Relaxed structures: Pm-3m YAg(110) on Pm-3m TmAu(110)

3 cells of YAg(110) on 3 of TmAu(110), with [1-11] along [1-11]; the film is strained by −2.8% and −2.8% in the plane and +2.6% along its normal. The learned potential PET-MAD placed the film on the substrate, for up to three pairs of terminations. DFT then relaxed up to 6 Å on each side of the interface, with the rest of the substrate held and the rest of the film rigid, and the same atoms of each slab alone.

The interface (15 Ag, 15 Au, 15 Tm and 15 Y atoms), relaxed in r2SCAN+rVV10:
60
Lattice="3.5095 4.9633 0 -7.0191 4.9633 0 0 0 38.4" pbc="T T F"
Tm -3.511 4.962 7.407
Tm -0.001 4.962 7.407
Tm 3.509 4.962 7.407
Au -1.76 2.479 7.716
Au 1.749 2.479 7.716
Au -1.76 7.443 7.716
Au -5.265 4.957 9.901
Au -1.755 4.957 9.901
Au 1.754 4.957 9.901
Tm -0.003 2.475 10.099
Tm -3.512 7.438 10.099
Tm -0.003 7.438 10.099
Tm 0 0 12.647
Au -1.755 2.482 12.647
Au 1.755 2.482 12.647
Tm -3.51 4.963 12.647
Tm 0 4.963 12.647
Au -1.755 7.445 12.647
Au 1.777 4.928 14.997
Au -1.778 4.992 14.996
Tm -0.029 2.42 15.13
Tm -3.48 2.535 15.144
Tm -3.509 7.442 15.113
Au -5.262 4.957 15.264
Tm -0.01 4.948 17.343
Au -5.403 7.224 17.526
Au -1.636 7.661 17.535
Tm 3.366 4.855 17.662
Tm -3.383 5.069 17.667
Au -1.787 2.467 17.96
Ag -3.531 7.434 19.885
Y 0.439 3.056 20.104
Y -0.484 6.822 20.11
Ag -2.204 4.381 20.314
Ag 2.165 5.497 20.31
Y -5.28 4.942 20.547
Ag -0.019 4.933 22.599
Y 2.836 4.041 22.84
Y -2.876 5.828 22.846
Y -1.776 2.452 22.886
Ag 1.112 1.581 23.041
Ag -4.665 3.326 23.039
Y 0.564 3.281 25.5
Ag -2.36 4.108 25.5
Y -5.285 4.935 25.5
Ag 2.319 5.763 25.5
Y -0.605 6.59 25.5
Ag -3.53 7.417 25.5
Y -1.775 2.453 28.083
Y 2.905 4.107 28.083
Y -2.945 5.762 28.083
Ag 1.149 1.63 28.245
Ag -0.02 4.939 28.245
Ag -1.19 8.247 28.245
Ag -2.36 4.114 30.485
Ag 2.32 5.768 30.485
Ag -3.53 7.422 30.485
Y 0.566 3.287 30.793
Y -5.284 4.941 30.793
Y -0.604 6.596 30.793

The strained slab of Pm-3m YAg(110) alone (15 Ag and 15 Y atoms), relaxed in r2SCAN+rVV10:
30
Lattice="3.5095 4.9633 0 -7.0191 4.9633 0 0 0 24" pbc="T T F"
Y 0.555 3.264 6.628
Y -5.294 4.918 6.627
Y -0.614 6.573 6.627
Ag -2.37 4.092 7.013
Ag 2.31 5.745 7.013
Ag -3.539 7.4 7.012
Ag -0.03 4.919 9.206
Ag -5.879 6.572 9.206
Ag -1.2 8.229 9.206
Y -1.785 2.437 9.434
Y -2.954 5.746 9.435
Y -4.125 9.054 9.435
Y 0.555 3.263 11.997
Ag -2.37 4.09 11.997
Y -5.294 4.918 11.997
Ag 2.31 5.745 11.997
Y -0.615 6.572 11.997
Ag -3.539 7.399 11.997
Y -1.784 2.435 14.58
Y -2.954 5.744 14.58
Y -4.124 9.053 14.58
Ag 1.14 1.612 14.742
Ag -0.03 4.921 14.742
Ag -1.2 8.23 14.742
Ag -2.369 4.096 16.982
Ag 2.31 5.75 16.982
Ag -3.539 7.405 16.982
Y 0.556 3.269 17.29
Y -5.293 4.923 17.29
Y -0.614 6.578 17.29
